Relaxed surfaces of Zr5Sc10SiRu10Ag9 (I4)

Miller indices refer to the conventional cell with roughly a = 7.4 Å, c = 22.6 Å. A slab's termination, or an adsorbate's site, needn't be the most stable one. Unless it was free, the lattice is the bulk crystal's, which may come from another functional.

A (001) slab (9 Ag, 10 Ru, 10 Sc, 1 Si and 5 Zr atoms), relaxed in RPBE with the first 20 atoms held:
35
Lattice="7.4251 0 0 0 7.4251 0 0 0 25.0555" pbc="T T F"
Ag 2.994 1.549 6.05
Ag 5.876 2.994 6.05
Ag 1.549 4.432 6.05
Ag 4.432 5.876 6.05
Ru 0 0 6.957
Sc 5.174 0.753 7.975
Sc 0.753 2.251 7.975
Sc 6.672 5.174 7.975
Sc 2.251 6.672 7.975
Sc 3.713 3.713 8.056
Si 0 0 9.467
Ru 2.958 1.493 9.663
Ru 5.932 2.958 9.663
Ru 1.493 4.467 9.663
Ru 4.467 5.932 9.663
Zr 3.713 3.713 11.25
Zr 5.191 0.745 11.264
Zr 0.745 2.234 11.264
Zr 6.68 5.191 11.264
Zr 2.234 6.68 11.264
Ru 0 0 12.862
Ru 2.977 1.483 12.904
Ru 5.942 2.977 12.904
Ru 1.483 4.448 12.904
Ru 4.448 5.942 12.904
Sc 5.193 0.739 14.48
Sc 0.739 2.232 14.48
Sc 3.713 3.713 14.484
Sc 6.686 5.193 14.48
Sc 2.232 6.686 14.48
Ag 0 0 16.447
Ag 2.966 1.487 16.449
Ag 5.938 2.966 16.449
Ag 1.487 4.459 16.449
Ag 4.459 5.938 16.449

A (001) slab with H added as an adsorbate (9 Ag, 1 H, 10 Ru, 10 Sc, 1 Si and 5 Zr atoms), relaxed in RPBE with the first 20 atoms held:
36
Lattice="7.4251 0 0 0 7.4251 0 0 0 25.0555" pbc="T T F"
Ag 0 0 6.113
Ag 2.968 1.49 6.108
Ag 5.935 2.968 6.108
Ag 1.49 4.457 6.108
Ag 4.457 5.935 6.108
Sc 5.191 0.74 8.078
Sc 0.74 2.234 8.078
Sc 3.713 3.713 8.077
Sc 6.686 5.191 8.078
Sc 2.234 6.686 8.078
Ru 0 0 9.68
Ru 2.97 1.482 9.662
Ru 5.943 2.97 9.662
Ru 1.482 4.455 9.662
Ru 4.455 5.943 9.662
Zr 5.191 0.745 11.292
Zr 0.745 2.234 11.292
Zr 3.713 3.713 11.306
Zr 6.68 5.191 11.292
Zr 2.234 6.68 11.292
Ru 2.953 1.497 12.89
Ru 5.929 2.953 12.89
Ru 1.497 4.472 12.89
Ru 4.472 5.929 12.89
Si 0 0 13.098
Sc 3.713 3.713 14.489
Sc 5.189 0.738 14.607
Sc 0.738 2.236 14.607
Sc 6.687 5.189 14.607
Sc 2.236 6.687 14.607
Ru 0 0 15.714
Ag 2.957 1.583 16.507
Ag 5.842 2.957 16.507
Ag 1.583 4.468 16.507
Ag 4.468 5.842 16.507
H 0 0 17.381

A (001) slab with H added as an adsorbate (9 Ag, 1 H, 10 Ru, 10 Sc, 1 Si and 5 Zr atoms), relaxed in RPBE with the first 20 atoms held:
36
Lattice="7.4251 0 0 0 7.4251 0 0 0 25.0555" pbc="T T F"
Ag 0 0 6.113
Ag 2.968 1.49 6.108
Ag 5.935 2.968 6.108
Ag 1.49 4.457 6.108
Ag 4.457 5.935 6.108
Sc 5.191 0.74 8.078
Sc 0.74 2.234 8.078
Sc 3.713 3.713 8.077
Sc 6.686 5.191 8.078
Sc 2.234 6.686 8.078
Ru 0 0 9.68
Ru 2.97 1.482 9.662
Ru 5.943 2.97 9.662
Ru 1.482 4.455 9.662
Ru 4.455 5.943 9.662
Zr 5.191 0.745 11.292
Zr 0.745 2.234 11.292
Zr 3.713 3.713 11.306
Zr 6.68 5.191 11.292
Zr 2.234 6.68 11.292
Ru 2.941 1.501 12.893
Ru 5.931 2.946 12.884
Ru 1.492 4.465 12.898
Ru 4.45 5.923 12.893
Si 7.4 7.402 13.138
Sc 3.699 3.744 14.497
Sc 5.131 0.818 14.552
Sc 0.781 2.209 14.641
Sc 6.696 5.086 14.55
Sc 2.235 6.684 14.634
Ru 7.289 7.343 15.67
H 1.397 0.68 16.098
Ag 5.854 2.992 16.529
Ag 1.522 4.421 16.529
Ag 4.596 5.953 16.459
Ag 3.152 1.691 16.599

A (001) slab with CO added as an adsorbate (9 Ag, 1 C, 1 O, 10 Ru, 10 Sc, 1 Si and 5 Zr atoms), relaxed in RPBE with the first 20 atoms held:
37
Lattice="7.4251 0 0 0 7.4251 0 0 0 25.0555" pbc="T T F"
Ag 0 0 6.113
Ag 2.968 1.49 6.108
Ag 5.935 2.968 6.108
Ag 1.49 4.457 6.108
Ag 4.457 5.935 6.108
Sc 5.191 0.74 8.078
Sc 0.74 2.234 8.078
Sc 3.713 3.713 8.077
Sc 6.686 5.191 8.078
Sc 2.234 6.686 8.078
Ru 0 0 9.68
Ru 2.97 1.482 9.662
Ru 5.943 2.97 9.662
Ru 1.482 4.455 9.662
Ru 4.455 5.943 9.662
Zr 5.191 0.745 11.292
Zr 0.745 2.234 11.292
Zr 3.713 3.713 11.306
Zr 6.68 5.191 11.292
Zr 2.234 6.68 11.292
Ru 2.948 1.493 12.905
Ru 5.931 2.95 12.905
Ru 1.491 4.476 12.906
Ru 4.474 5.933 12.905
Si -0.001 0 13.08
Sc 3.71 3.714 14.497
Sc 5.164 0.75 14.605
Sc 0.745 2.259 14.604
Sc 6.672 5.169 14.605
Sc 2.255 6.677 14.605
Ru 7.42 0.002 15.781
Ag 2.976 1.606 16.507
Ag 5.816 2.981 16.508
Ag 1.602 4.445 16.507
Ag 4.44 5.821 16.509
C 7.416 0.006 17.699
O 7.413 0.009 18.862
